Relaxed point defects in Ba2LuNbO6 (Fm-3m)

Each is one defect in a periodic cell, named by the atoms that it adds and removes. Nearby atoms may have rearranged, and its site needn't be the most stable one. Unless it was free, the lattice is the bulk crystal's, which may come from another functional.

Nb in place of one O atom (Ba12Lu6Nb7O35, charge +5), loosely relaxed in r2SCAN:
60
Lattice="8.3859 4.1929 -4.1929 4.1929 -8.3859 -4.1929 -4.1929 -4.1929 -8.3859" pbc="T T T"
Lu 8.172 -8.251 -16.61
Ba 6.244 -6.159 -14.675
O 6.217 -3.713 -12.819
O 2.07 -8.31 -12.739
Lu 4.228 -8.324 -12.669
O 4.338 -6.093 -12.629
O 8.3 -6.323 -12.519
Nb 4.179 -4.171 -12.546
O 6.366 -8.432 -12.341
O 4.442 -2.018 -12.204
O 0.09 -8.36 -10.637
Ba 2.004 -6.287 -10.572
O 4.402 -4.286 -10.569
O 3.966 -8.236 -10.46
Ba 6.345 -6.274 -10.468
Ba 2.168 -2.004 -10.46
Ba 2.03 -10.475 -10.41
O 8.215 -4.229 -10.365
O 3.997 0.144 -10.309
Ba 6.251 -2.201 -10.075
O -0.689 -4.556 -10.028
Nb -2.14 -5.773 -8.868
O 10.374 -4.189 -8.653
Nb 4.149 -8.355 -8.614
O 1.987 -4.275 -8.617
O -0.084 -2.172 -8.471
O 6.153 0.018 -8.454
Lu -0.01 -8.357 -8.375
Lu 4.215 -4.27 -8.385
Nb 8.366 -4.227 -8.365
O 4.145 -2.008 -8.358
Lu 8.297 -0.055 -8.369
Nb 0.141 -4.051 -8.265
O 8.335 -2.192 -8.341
Nb 4.155 0.06 -8.341
O 2.185 -8.314 -8.212
O 8.388 -6.217 -8.227
O 6.378 -4.224 -8.22
O 4.19 -6.457 -8.13
O -0.263 -6.145 -8.142
O 0.052 -4.076 -6.362
O 8.656 -4.137 -6.391
Ba 2.246 -2.074 -6.414
Ba 6.288 -6.351 -6.347
Ba 2.018 -6.279 -6.277
Ba 6.277 -2.094 -6.295
O 4.322 0.058 -6.316
Ba 6.265 2.124 -6.326
O 4.112 -4.152 -6.237
O 8.282 0.151 -6.166
O 1.965 -0.025 -4.398
O 4.458 -6.227 -4.261
O 2.221 -4.47 -4.299
Nb 4.319 -4.279 -4.286
O 4.307 -2.164 -4.287
O -0.153 -1.945 -4.253
Lu 4.205 0.03 -4.222
O 6.425 0.16 -3.99
Ba 2.09 -2.351 -3.082
O 0.858 -0.452 -1.61

Nb in place of one O atom (Ba12Lu6Nb7O35, charge +7), loosely relaxed in r2SCAN:
60
Lattice="8.3859 4.1929 -4.1929 4.1929 -8.3859 -4.1929 -4.1929 -4.1929 -8.3859" pbc="T T T"
Ba 6.257 -6.17 -14.695
O 6.209 -3.759 -13.09
O 2.065 -8.355 -12.74
Lu 4.226 -8.371 -12.69
O 4.218 -6.134 -12.696
Nb 4.091 -4.276 -12.554
O 8.298 -6.285 -12.534
O 6.369 -8.382 -12.394
O 4.633 -1.953 -11.959
O 0.082 -8.303 -10.649
Ba 2.009 -6.348 -10.612
O 4.485 -4.295 -10.628
O 4.015 -8.231 -10.486
Ba 6.372 -6.292 -10.471
Ba 2.015 -10.424 -10.393
O 8.21 -4.206 -10.367
Ba 2.178 -1.981 -10.447
O 4.084 0.194 -10.332
O -0.693 -4.685 -9.931
Ba 6.282 -2.188 -9.889
Nb -2.22 -6.032 -8.842
O 10.389 -4.238 -8.674
Nb 4.154 -8.333 -8.641
O 2.003 -4.335 -8.601
O -0.036 -2.216 -8.554
Lu 0.016 -8.369 -8.354
Lu 4.234 -4.29 -8.397
Nb 8.384 -4.235 -8.354
O 4.103 -1.99 -8.373
O 6.156 0.048 -8.405
Lu 8.313 -0.008 -8.365
Nb 4.154 0.067 -8.36
O 2.166 -8.274 -8.287
Nb 0.195 -4.069 -8.294
O 8.407 -2.176 -8.299
O 8.394 -6.217 -8.234
O 6.395 -4.23 -8.189
Lu 12.343 -4.044 -8.231
O 4.194 -6.455 -8.111
O -0.553 -6.076 -7.882
Ba 6.293 -6.353 -6.36
O 8.688 -4.157 -6.401
O -0.063 -4.023 -6.402
Ba 2.246 -2.054 -6.444
Ba 6.237 2.139 -6.372
O 4.117 -4.145 -6.257
Ba 6.252 -2.117 -6.3
O 4.302 0.081 -6.34
Ba 2.028 -6.273 -6.248
O 8.254 0.267 -6.132
O 1.969 0.008 -4.372
O 4.408 -6.231 -4.284
O 2.212 -4.396 -4.328
Nb 4.311 -4.271 -4.307
O 4.324 -2.153 -4.325
Lu 4.209 0.045 -4.27
O -0.135 -1.907 -4.234
O 6.411 0.163 -3.948
Ba 2.145 -2.274 -3.123
O 0.905 -0.555 -1.498

Nb in place of one O atom (Ba12Lu6Nb7O35, charge -1, atomic moments summing to 1.8 μB), loosely relaxed in r2SCAN:
60
Lattice="8.3859 4.1929 -4.1929 4.1929 -8.3859 -4.1929 -4.1929 -4.1929 -8.3859" pbc="T T T"
Ba 6.272 -6.255 -14.658
O 2.018 -8.236 -12.65
Lu 4.172 -8.374 -12.574
O 8.324 -6.371 -12.618
O 4.229 -6.206 -12.576
O 6.287 -4.342 -12.574
Nb 4.274 -4.113 -12.571
O 4.016 -2.08 -12.583
O 6.346 -8.499 -12.52
O 0.04 -8.315 -10.612
O 4.223 -4.116 -10.552
Ba 2.087 -6.19 -10.497
Ba 6.268 -6.237 -10.483
Ba 2.084 -2.141 -10.47
Ba 2.109 -10.475 -10.42
O 4.138 -8.403 -10.416
O 0.019 -4.197 -10.447
O 8.405 -4.179 -10.363
O 4.143 0.004 -10.346
Ba 6.295 -2.039 -9.844
O 4.1 -6.347 -8.5
O 2.191 -8.465 -8.382
Lu 0.039 -8.402 -8.393
Nb 4.165 -8.318 -8.417
Nb -2.129 -6.256 -8.385
O 0.114 -6.259 -8.383
O 8.501 -6.181 -8.362
Nb -0.217 -4.243 -8.394
Lu 4.138 -4.183 -8.367
Nb 8.434 -4.201 -8.358
O 2.001 -4.149 -8.384
O 10.423 -4.096 -8.389
O -0.334 -2.227 -8.384
O 6.404 -4.277 -8.318
O 8.389 -2.17 -8.264
Nb 4.143 0.051 -8.348
O 6.199 0.106 -8.299
O 4.221 -1.988 -8.214
O 4.171 -8.275 -6.415
O 8.458 -4.23 -6.356
Ba 2.036 -2.152 -6.393
O 4.173 0.161 -6.372
Ba 6.298 -6.263 -6.347
Ba 2.039 -6.223 -6.336
O 0.013 -4.183 -6.335
Ba 6.339 2.117 -6.266
O 4.185 -4.345 -6.214
Ba 6.343 -2.032 -6.187
O 8.427 0.049 -6.199
O 4.168 -2.173 -4.405
O 2 0.148 -4.273
Lu 4.193 -8.313 -4.185
O 2.218 -4.298 -4.223
Lu 0.027 -4.158 -4.181
Nb 4.249 -4.21 -4.226
O 0.045 -1.976 -4.24
Lu 4.243 0.049 -4.227
O 6.385 -0.027 -4.211
O 4.403 -6.189 -4.13
Ba 2.18 -2.001 -2.722

Nb in place of one O atom (Ba12Lu6Nb7O35, charge +2, atomic moments summing to 0.9 μB), loosely relaxed in r2SCAN:
60
Lattice="8.3859 4.1929 -4.1929 4.1929 -8.3859 -4.1929 -4.1929 -4.1929 -8.3859" pbc="T T T"
Ba 6.269 -6.273 -14.712
O 4.323 -6.089 -12.669
Lu 4.188 -8.36 -12.579
O 6.352 -8.326 -12.642
Nb 4.244 -4.133 -12.589
O 6.265 -3.883 -12.61
O 2.015 -8.272 -12.515
O 8.331 -6.35 -12.48
O 4.515 -2.051 -12.396
O -0.105 -8.543 -10.626
O 4.149 -4.232 -10.558
Ba 2.066 -10.472 -10.495
Ba 2.135 -6.31 -10.532
Ba 6.29 -6.282 -10.453
O 0.131 -3.88 -10.478
Ba 2.177 -2.011 -10.513
O 4.253 -8.205 -10.409
O 8.399 -4.06 -10.375
O 4.266 0.09 -10.388
Ba 6.086 -2.329 -9.693
O 0.149 -6.219 -8.778
Nb 0.078 -4.054 -8.572
O 2.184 -8.441 -8.484
O 8.427 -6.196 -8.546
Lu 8.325 -0.039 -8.452
Lu 0.019 -8.389 -8.418
Nb 4.172 -8.387 -8.43
Nb 8.415 -4.256 -8.36
Nb 4.13 0.061 -8.379
O 4.118 -6.403 -8.277
O 6.367 -4.363 -8.291
Lu 4.08 -4.267 -8.311
O 10.418 -4.222 -8.325
O 4.001 -2.004 -8.34
O 6.153 -0.033 -8.256
O 8.351 -2.215 -8.23
O -0.075 -2.124 -8.173
Nb -1.689 -5.788 -7.961
O 1.98 -4.266 -8.045
O -0.599 -4.608 -6.571
O 4.124 -8.535 -6.422
Ba 6.261 -6.254 -6.355
O 8.392 -4.32 -6.364
O 4.125 -0.027 -6.379
Ba 6.273 2.092 -6.356
Ba 2.038 -6.34 -6.301
Ba 2.131 -2.024 -6.322
O 4.317 -4.094 -6.193
Ba 6.287 -2.073 -6.174
O 8.438 0.152 -6.241
O 2.159 -4.239 -4.386
O 0.006 -2.044 -4.418
Lu 4.158 -8.323 -4.256
O 4.315 -6.197 -4.339
O 6.463 0.175 -4.269
Nb 4.205 -4.202 -4.223
O 2.012 0.033 -4.171
Lu 4.214 0.029 -4.237
O 4.209 -2.162 -4.131
Ba 2.033 -2.165 -2.504

Nb in place of one O atom (Ba12Lu6Nb7O35, charge +4, atomic moments summing to 0.9 μB), loosely relaxed in r2SCAN:
60
Lattice="8.3859 4.1929 -4.1929 4.1929 -8.3859 -4.1929 -4.1929 -4.1929 -8.3859" pbc="T T T"
Lu 8.153 -8.275 -16.6
Ba 6.25 -6.172 -14.671
O 2.06 -8.311 -12.761
O 6.234 -3.728 -12.81
Lu 4.22 -8.304 -12.664
O 4.37 -6.087 -12.627
Nb 4.198 -4.138 -12.556
O 8.301 -6.338 -12.525
O 6.356 -8.439 -12.338
O 4.384 -2.044 -12.272
O 0.098 -8.364 -10.631
O 4.387 -4.284 -10.567
O 3.941 -8.263 -10.456
Ba 1.98 -6.26 -10.543
Ba 6.333 -6.286 -10.464
Ba 2.027 -10.478 -10.414
O 8.192 -4.245 -10.369
Ba 2.147 -2.033 -10.449
O 3.993 0.113 -10.304
O -0.467 -4.507 -10.214
Ba 6.219 -2.212 -10.103
Nb -2.053 -5.669 -8.86
O 10.36 -4.179 -8.675
Nb 4.142 -8.363 -8.611
O 2.004 -4.306 -8.605
O -0.103 -2.137 -8.476
O 6.147 0.007 -8.458
Lu -0.015 -8.349 -8.38
Lu 4.194 -4.269 -8.382
Nb 8.354 -4.219 -8.374
O 8.321 -2.19 -8.369
O 4.146 -2.019 -8.353
Lu 8.296 -0.05 -8.384
O 8.38 -6.215 -8.251
Nb 0.105 -4.029 -8.281
Nb 4.143 0.046 -8.317
O 2.196 -8.34 -8.165
O -0.148 -6.164 -8.169
O 6.372 -4.212 -8.221
O 4.204 -6.465 -8.147
O 8.65 -4.131 -6.398
O 0.056 -4.019 -6.356
Ba 2.228 -2.096 -6.393
Ba 2.008 -6.254 -6.303
Ba 6.294 -6.317 -6.333
Ba 6.261 -2.072 -6.283
O 4.31 0.049 -6.312
Ba 6.245 2.095 -6.305
O 4.099 -4.197 -6.236
O 8.279 0.117 -6.179
O 1.952 -0.052 -4.398
O 2.211 -4.454 -4.282
Nb 4.307 -4.276 -4.284
O 4.267 -2.19 -4.309
O 4.426 -6.231 -4.222
O -0.145 -1.952 -4.209
Lu 4.182 0.013 -4.158
O 6.423 0.136 -4.011
Ba 2.082 -2.372 -2.984
O 0.958 -0.336 -1.569

Nb in place of one O atom (Ba12Lu6Nb7O35, charge +6, atomic moments summing to 0.8 μB), loosely relaxed in r2SCAN:
60
Lattice="8.3859 4.1929 -4.1929 4.1929 -8.3859 -4.1929 -4.1929 -4.1929 -8.3859" pbc="T T T"
Ba 6.242 -6.148 -14.682
O 6.213 -3.7 -12.932
O 2.071 -8.321 -12.733
Lu 4.233 -8.343 -12.68
O 4.307 -6.106 -12.642
Nb 4.13 -4.202 -12.55
O 8.297 -6.307 -12.533
O 6.373 -8.421 -12.375
O 4.436 -2.036 -12.14
O 0.083 -8.331 -10.641
Ba 2.018 -6.322 -10.599
O 4.438 -4.299 -10.59
O 3.996 -8.247 -10.47
Ba 6.35 -6.288 -10.478
Ba 2.177 -1.992 -10.456
Ba 2.022 -10.445 -10.405
O 8.196 -4.232 -10.371
O 4.053 0.147 -10.324
O -0.694 -4.598 -9.962
Ba 6.243 -2.197 -10.006
Nb -2.184 -5.881 -8.809
O 10.369 -4.194 -8.687
Nb 4.154 -8.348 -8.623
O 2.021 -4.273 -8.623
O -0.056 -2.192 -8.515
Lu 0.001 -8.354 -8.368
Lu 4.234 -4.279 -8.389
Nb 8.369 -4.229 -8.365
O 4.136 -2.004 -8.352
O 6.154 0.032 -8.434
Lu 8.303 -0.035 -8.382
O 2.175 -8.303 -8.25
Nb 0.208 -4.056 -8.298
O 8.355 -2.185 -8.344
Nb 4.156 0.063 -8.349
O 8.397 -6.218 -8.226
O 6.386 -4.224 -8.212
Lu 12.33 -4.058 -8.224
O 4.189 -6.458 -8.123
O -0.357 -6.108 -8.013
O 8.671 -4.136 -6.4
O -0.026 -4.046 -6.402
Ba 2.254 -2.056 -6.415
Ba 2.022 -6.28 -6.269
Ba 6.292 -6.346 -6.346
Ba 6.273 -2.095 -6.302
O 4.31 0.072 -6.324
Ba 6.255 2.122 -6.347
O 4.119 -4.16 -6.243
O 8.271 0.171 -6.161
O 1.965 -0.011 -4.368
O 4.442 -6.235 -4.254
O 2.214 -4.433 -4.321
Nb 4.317 -4.28 -4.294
O 4.308 -2.164 -4.304
O -0.143 -1.93 -4.233
Lu 4.2 0.032 -4.24
O 6.411 0.138 -3.976
Ba 2.111 -2.326 -3.074
O 0.915 -0.469 -1.521

Nb in place of one O atom (Ba12Lu6Nb7O35, charge -2, atomic moments summing to 1 μB), loosely relaxed in r2SCAN:
60
Lattice="8.3859 4.1929 -4.1929 4.1929 -8.3859 -4.1929 -4.1929 -4.1929 -8.3859" pbc="T T T"
Ba 6.272 -6.266 -14.652
O 2.023 -8.234 -12.652
Lu 0.012 -12.515 -12.565
Lu 4.172 -8.38 -12.576
O 8.324 -6.362 -12.64
O 4.233 -6.21 -12.574
O 6.281 -4.343 -12.569
Nb 4.272 -4.112 -12.575
O 4.002 -2.094 -12.596
O 6.337 -8.506 -12.519
O 0.045 -8.307 -10.606
Ba 6.275 -6.253 -10.496
Ba 2.093 -6.193 -10.499
O 0.021 -4.202 -10.451
O 4.227 -4.12 -10.544
Ba 2.081 -2.137 -10.461
Ba 2.11 -10.471 -10.423
O 4.135 -8.401 -10.419
O 8.408 -4.192 -10.369
O 4.134 -0.006 -10.361
Ba 6.263 -2.004 -9.86
O 4.096 -6.346 -8.506
O 2.185 -8.472 -8.38
Lu 0.032 -8.396 -8.393
Nb 4.162 -8.319 -8.413
Nb -2.122 -6.253 -8.376
O 0.142 -6.251 -8.37
O 8.505 -6.183 -8.351
Nb -0.227 -4.254 -8.394
Lu 4.141 -4.181 -8.368
Nb 8.437 -4.198 -8.364
O 2.006 -4.13 -8.385
O 10.43 -4.081 -8.393
O -0.326 -2.224 -8.392
Nb 4.148 0.05 -8.352
O 6.4 -4.273 -8.325
O 8.385 -2.168 -8.271
O 6.213 0.127 -8.284
O 4.214 -1.994 -8.186
O 4.162 -8.266 -6.411
O 8.459 -4.225 -6.353
Ba 2.034 -2.147 -6.412
O 4.189 0.173 -6.358
Ba 6.299 -6.258 -6.342
Ba 2.049 -6.223 -6.332
O 0.004 -4.175 -6.333
Ba 6.323 2.115 -6.266
O 4.188 -4.362 -6.221
Ba 6.341 -2.035 -6.182
O 8.431 0.041 -6.209
O 4.165 -2.174 -4.419
O 2.004 0.146 -4.267
O 2.212 -4.303 -4.232
Lu 0.027 -4.158 -4.181
Nb 4.246 -4.209 -4.223
O 0.052 -1.973 -4.243
Lu 4.242 0.049 -4.229
O 6.383 -0.047 -4.202
O 4.399 -6.192 -4.119
Ba 2.185 -2.012 -2.698

Nb in place of one Ba atom (Ba11Lu6Nb7O36, charge +3), loosely relaxed in r2SCAN:
60
Lattice="8.3859 4.1929 -4.1929 4.1929 -8.3859 -4.1929 -4.1929 -4.1929 -8.3859" pbc="T T T"
Ba 6.285 -6.313 -14.684
Lu 4.157 -8.394 -12.562
O 1.981 -8.166 -12.639
O 4.329 -6.238 -12.552
Nb 4.2 -4.191 -12.567
O 6.215 -4.071 -12.627
O 4.062 -2.206 -12.593
O 6.379 -8.642 -12.515
O 8.055 -6.399 -12.536
O -0.075 -8.285 -10.586
Ba 2.066 -6.279 -10.572
O 4.231 -4.2 -10.57
Ba 2.118 -2.11 -10.58
Ba 6.299 -6.214 -10.504
Ba 6.279 -2.122 -10.523
O 4.109 -8.553 -10.377
O 8.425 -4.183 -10.43
O 4.035 -0.07 -10.41
O -0.038 -3.977 -10.33
O 6.294 0.735 -8.978
O 2.236 -9.038 -8.778
O 8.516 -6.218 -8.476
O -2.003 -4.48 -8.474
Nb 4.089 0.037 -8.458
Lu 0.049 -8.474 -8.441
Nb 4.236 -8.238 -8.355
O 3.851 -6.385 -8.413
O 6.359 -4.412 -8.381
Nb -0.03 -4.254 -8.378
Lu -4.163 -4.185 -8.358
Nb 8.375 -4.245 -8.4
Lu 4.181 -4.109 -8.388
O 10.37 -4.059 -8.388
O 1.93 -3.821 -8.385
O 8.158 -2.226 -8.378
O 4.542 -1.936 -8.4
O 0.252 -6.162 -8.337
Lu 8.436 -0.14 -8.314
O -0.672 -2.139 -7.796
O 4.012 -8.496 -6.466
O 8.396 -4.352 -6.352
O 4.393 -0.012 -6.445
O -0.028 -4.03 -6.312
Ba 2.304 -2.121 -6.276
Ba 6.253 2.075 -6.262
Ba 2.103 -6.251 -6.166
Ba 6.294 -6.224 -6.212
O 4.15 -4.156 -6.209
Ba 6.281 -2.132 -6.24
O 8.26 0.02 -6.208
Nb -1.131 -2.127 -5.844
O 0.256 -2.083 -4.473
O 4.269 -6.198 -4.298
O 2.154 -4.357 -4.173
Nb 4.229 -4.235 -4.151
O 4.024 -2.162 -4.175
Lu 4.212 0.003 -4.211
O 1.948 0.192 -4.208
O 6.375 -0.142 -4.112
Ba 2.097 -2.167 -2.113

Nb in place of one Ba atom (Ba11Lu6Nb7O36, charge +2, atomic moments summing to 0.9 μB), loosely relaxed in r2SCAN:
60
Lattice="8.3859 4.1929 -4.1929 4.1929 -8.3859 -4.1929 -4.1929 -4.1929 -8.3859" pbc="T T T"
Ba 6.296 -6.322 -14.668
Lu 4.198 -8.402 -12.581
O 1.983 -8.165 -12.622
Nb 4.2 -4.194 -12.559
O 6.212 -4.065 -12.611
O 4.045 -2.207 -12.606
O 6.412 -8.601 -12.538
O 8.065 -6.382 -12.531
O 4.328 -6.241 -12.517
O -0.112 -8.278 -10.589
Ba 2.069 -6.297 -10.563
O 4.225 -4.187 -10.562
Ba 2.133 -2.084 -10.558
Ba 6.313 -6.242 -10.509
Ba 6.285 -2.123 -10.52
O 4.142 -8.642 -10.398
O 8.438 -4.178 -10.432
O 4.059 -0.079 -10.418
O -0.031 -3.984 -10.342
O 2.24 -8.939 -8.762
O 6.27 0.602 -8.806
O 8.527 -6.214 -8.477
O -2.012 -4.505 -8.486
Nb 4.203 0.057 -8.462
Lu 0.064 -8.465 -8.446
O 3.872 -6.402 -8.448
O 6.363 -4.408 -8.391
Lu -4.161 -4.182 -8.355
Nb -0.039 -4.233 -8.399
Nb 8.382 -4.237 -8.41
Lu 4.175 -4.122 -8.383
O 10.375 -4.045 -8.378
O 1.93 -3.84 -8.37
O 8.166 -2.222 -8.393
O 4.526 -1.95 -8.394
Nb 4.208 -8.29 -8.339
O 0.246 -6.152 -8.325
Lu 8.393 -0.105 -8.314
O -0.653 -2.154 -7.947
O 4.028 -8.433 -6.432
O 8.388 -4.338 -6.364
O 4.39 -0.012 -6.431
O -0.089 -3.988 -6.32
Ba 2.248 -2.096 -6.26
Ba 6.275 2.077 -6.297
Ba 2.1 -6.243 -6.178
Ba 6.283 -6.225 -6.229
O 4.164 -4.165 -6.21
Ba 6.28 -2.138 -6.237
O 8.289 -0.028 -6.19
Nb -1.143 -2.115 -5.952
O 4.265 -6.193 -4.284
O 0.154 -2.068 -4.327
O 2.151 -4.341 -4.209
Nb 4.221 -4.227 -4.155
O 4.024 -2.158 -4.18
Lu 4.208 0.007 -4.217
O 1.948 0.169 -4.227
O 6.376 -0.153 -4.108
Ba 2.077 -2.17 -2.125

Nb in place of one Lu atom (Ba12Lu5Nb7O36, charge +2), loosely relaxed in r2SCAN:
60
Lattice="8.3859 4.1929 -4.1929 4.1929 -8.3859 -4.1929 -4.1929 -4.1929 -8.3859" pbc="T T T"
Ba 6.31 -6.299 -14.7
O 2.003 -8.429 -12.594
Lu 4.195 -8.41 -12.6
O 6.384 -8.405 -12.622
O 8.358 -6.394 -12.625
O 4.176 -6.187 -12.568
Nb 4.191 -4.235 -12.576
Lu 8.386 -4.196 -12.578
O 6.183 -4.144 -12.56
O 4.187 -2.026 -12.574
O 0.026 -8.43 -10.584
O 4.192 -4.162 -10.576
Ba 2.076 -10.509 -10.489
Ba 2.077 -6.283 -10.474
Ba 6.31 -6.28 -10.481
Ba 2.108 -2.09 -10.487
Ba 6.278 -2.08 -10.492
O 4.187 -0.003 -10.543
O 4.21 -8.375 -10.377
O -0.057 -4.2 -10.376
O 8.44 -4.201 -10.383
Nb 4.195 -8.387 -8.424
O 4.195 -6.384 -8.354
O -0.055 -6.192 -8.392
O 8.445 -6.185 -8.39
O -2.167 -4.199 -8.377
Nb 0.029 -4.197 -8.381
O 1.982 -4.2 -8.376
Lu 4.193 -4.194 -8.386
O 6.404 -4.192 -8.388
Nb 8.359 -4.188 -8.389
O 10.551 -4.191 -8.385
O -0.06 -2.201 -8.377
O 8.44 -2.195 -8.373
O 4.192 -2.003 -8.41
Nb 4.191 -0.001 -8.35
O 6.184 -0.015 -8.427
Lu 8.385 0 -8.383
O 2.203 -8.367 -8.34
O -0.054 -4.184 -6.387
O 8.443 -4.188 -6.392
O 4.174 -0.011 -6.391
Ba 2.114 -6.311 -6.262
Ba 6.276 -6.308 -6.272
Ba 2.081 -2.107 -6.29
Ba 6.306 -2.099 -6.302
Ba 6.3 2.116 -6.288
O 4.196 -8.385 -6.219
O 4.197 -4.219 -6.195
O 8.363 0.054 -6.181
O 4.198 -6.348 -4.19
O 2.201 -4.233 -4.209
Nb 4.195 -4.162 -4.191
O 4.213 -2.201 -4.204
Lu 4.193 0.019 -4.17
O 6.385 0.05 -4.174
O 0.025 -1.991 -4.14
O 2.002 0.021 -4.144
Ba 2.087 -2.089 -2.081
Nb 0.001 0 -0.001

Nb in place of one Lu atom (Ba12Lu5Nb7O36, charge +1, atomic moments summing to 0.9 μB), relaxed in r2SCAN:
60
Lattice="8.3859 4.1929 -4.1929 4.1929 -8.3859 -4.1929 -4.1929 -4.1929 -8.3859" pbc="T T T"
Ba 6.296 -6.295 -14.689
O 2.018 -8.391 -12.597
Lu 4.197 -8.388 -12.59
O 6.391 -8.387 -12.643
O 8.377 -6.395 -12.636
O 4.193 -6.18 -12.57
Nb 4.192 -4.186 -12.576
O 6.202 -4.185 -12.563
O 4.187 -2.093 -12.586
Nb 4.194 0 -12.577
O 0.029 -8.426 -10.58
O 4.195 -4.168 -10.571
O 4.191 0 -10.554
Ba 2.078 -10.507 -10.5
Ba 2.075 -6.268 -10.486
Ba 6.302 -6.257 -10.474
Ba 2.105 -2.092 -10.49
Ba 6.282 -2.082 -10.498
O 4.217 -8.382 -10.371
O -0.04 -4.197 -10.382
O 8.425 -4.21 -10.387
Lu 0.005 -8.384 -8.387
Nb 4.197 -8.384 -8.42
O -0.009 -6.206 -8.389
O 8.4 -6.207 -8.391
O -2.103 -4.192 -8.383
Nb -0.013 -4.194 -8.382
O 1.987 -4.19 -8.379
Lu 4.193 -4.194 -8.383
O 6.399 -4.193 -8.391
Nb 8.399 -4.194 -8.385
O 10.49 -4.192 -8.387
O -0.014 -2.179 -8.377
O 8.396 -2.18 -8.379
O 4.193 -2 -8.423
O 6.18 -0.003 -8.441
Lu 8.382 -0.001 -8.382
O 2.207 -8.385 -8.326
O 4.194 -6.387 -8.345
Nb 4.19 -0.001 -8.349
O -0.038 -4.176 -6.381
O 8.426 -4.189 -6.386
O 4.17 -0.006 -6.398
Ba 2.106 -6.298 -6.276
Ba 6.279 -6.292 -6.281
Ba 2.084 -2.133 -6.293
Ba 6.312 -2.12 -6.278
Ba 6.307 2.117 -6.267
O 4.194 -8.387 -6.214
O 4.192 -4.218 -6.196
O 8.358 0.039 -6.188
O 4.199 -6.294 -4.181
O 2.184 -4.202 -4.203
Nb 4.194 -4.2 -4.193
O 4.194 -2.206 -4.197
Lu 4.19 0.002 -4.179
O 6.369 0.003 -4.169
O 0.009 -1.991 -4.131
O 1.996 0 -4.123
Ba 2.09 -2.092 -2.077

Lu in place of one Nb atom (Ba26Lu14Nb12O78, charge -2), relaxed in r2SCAN:
130
Lattice="12.5788 0 -4.1929 4.1929 -12.5788 0 0 4.1929 -12.5788" pbc="T T T"
O 12.579 -8.355 -14.754
Ba 10.482 -6.289 -14.68
Ba 14.666 -6.287 -14.679
Ba 10.485 -2.096 -14.673
O 12.597 0.001 -14.75
Ba 10.482 2.101 -14.665
O 12.584 -4.182 -14.599
O 8.388 0.024 -14.555
O 6.376 -8.398 -12.59
Nb 8.383 -8.39 -12.581
O 10.388 -8.399 -12.587
Lu 12.568 -8.377 -12.571
O 14.75 -8.408 -12.579
O 8.38 -6.395 -12.618
O 4.184 -6.203 -12.589
O 12.571 -6.198 -12.584
Nb 4.191 -4.196 -12.583
O 6.186 -4.194 -12.622
Lu 8.379 -4.196 -12.611
O 10.567 -4.193 -12.625
Nb 12.563 -4.191 -12.58
O 14.556 -4.193 -12.602
O 4.184 -2.191 -12.593
O 12.565 -2.183 -12.582
O 8.381 -1.999 -12.608
Lu 4.2 -0.011 -12.57
O 6.377 0.004 -12.565
Nb 8.385 0.001 -12.562
O 10.392 0.006 -12.569
Lu 12.571 -0.007 -12.568
O 8.375 2.02 -12.583
O 4.194 2.171 -12.597
O 12.552 2.176 -12.579
O 2.018 0.001 -12.547
O 8.384 -8.43 -10.586
O 4.151 -4.198 -10.588
O 12.607 -4.187 -10.579
O 8.387 0.044 -10.566
Ba 14.674 -6.291 -10.483
O 8.391 -4.199 -10.534
Ba 2.092 -2.098 -10.482
Ba 2.092 2.087 -10.48
Ba 6.29 2.095 -10.484
Ba 10.483 2.102 -10.48
O 4.182 -8.396 -10.396
O 12.584 -8.373 -10.395
Ba 6.336 -6.241 -10.435
Ba 10.429 -6.236 -10.433
Ba 6.339 -2.15 -10.428
Ba 10.429 -2.146 -10.429
O 4.188 -0.01 -10.391
O 12.593 0.01 -10.388
O 12.608 -10.362 -8.384
Nb 4.188 -8.388 -8.389
O 6.184 -8.418 -8.391
Lu 8.383 -8.418 -8.393
O 10.581 -8.422 -8.392
Nb 12.58 -8.37 -8.387
O 14.599 -8.387 -8.395
O 4.141 -6.394 -8.387
O 12.618 -6.373 -8.386
O 8.395 -6.341 -8.384
Lu 4.161 -4.2 -8.388
O 6.238 -4.211 -8.4
Lu 8.387 -4.193 -8.385
O 10.535 -4.18 -8.374
Lu 12.612 -4.185 -8.383
O 4.157 -2.012 -8.385
O 8.379 -2.044 -8.385
O 12.63 -1.992 -8.384
O 2.174 0.001 -8.376
Nb 4.193 -0.016 -8.384
O 6.192 0.037 -8.38
Lu 8.389 0.033 -8.378
O 10.588 0.034 -8.38
Nb 12.584 0.002 -8.382
O 4.165 1.977 -8.388
O 4.18 -8.395 -6.384
O 12.584 -8.375 -6.381
O 4.188 -0.012 -6.376
O 12.59 0.011 -6.376
Ba 6.289 -10.487 -6.291
Ba 10.483 -10.48 -6.287
Ba 14.68 -10.473 -6.291
Ba 14.681 -6.287 -6.29
Ba 6.344 -6.24 -6.343
Ba 10.434 -6.236 -6.343
Ba 2.099 -2.094 -6.289
Ba 6.345 -2.148 -6.337
Ba 10.436 -2.143 -6.336
O 8.386 -8.431 -6.205
O 4.167 -4.198 -6.192
O 8.38 -4.182 -6.237
O 12.621 -4.187 -6.183
O 8.389 0.045 -6.185
O 4.221 -10.562 -4.192
O 12.579 -10.556 -4.174
O 8.397 -10.405 -4.188
Lu 4.202 -8.378 -4.204
O 6.381 -8.392 -4.202
Nb 8.387 -8.386 -4.209
O 10.396 -8.389 -4.206
Lu 12.572 -8.374 -4.202
O 14.755 -8.386 -4.225
O 8.392 -6.386 -4.165
O 4.207 -6.202 -4.189
O 12.588 -6.194 -4.178
O 2.218 -4.192 -4.17
Nb 4.21 -4.194 -4.192
Lu 8.394 -4.19 -4.16
O 10.587 -4.191 -4.15
Nb 12.582 -4.189 -4.188
O 4.202 -2.188 -4.187
O 12.589 -2.182 -4.182
O 8.393 -1.99 -4.152
O 2.023 0.021 -4.192
Lu 4.205 -0.008 -4.2
O 6.384 0.013 -4.185
Nb 8.39 0.005 -4.19
O 10.396 0.012 -4.182
O 6.205 -4.193 -4.145
O 8.385 -8.408 -2.217
O 4.188 -4.203 -2.172
Ba 6.291 -10.486 -2.106
Ba 6.288 -6.289 -2.098
Ba 2.108 -2.098 -2.092
Ba 6.291 -2.096 -2.091
O 4.176 -8.386 -2.022
O 4.194 -0.03 -2.017
Lu 0.001 0 0
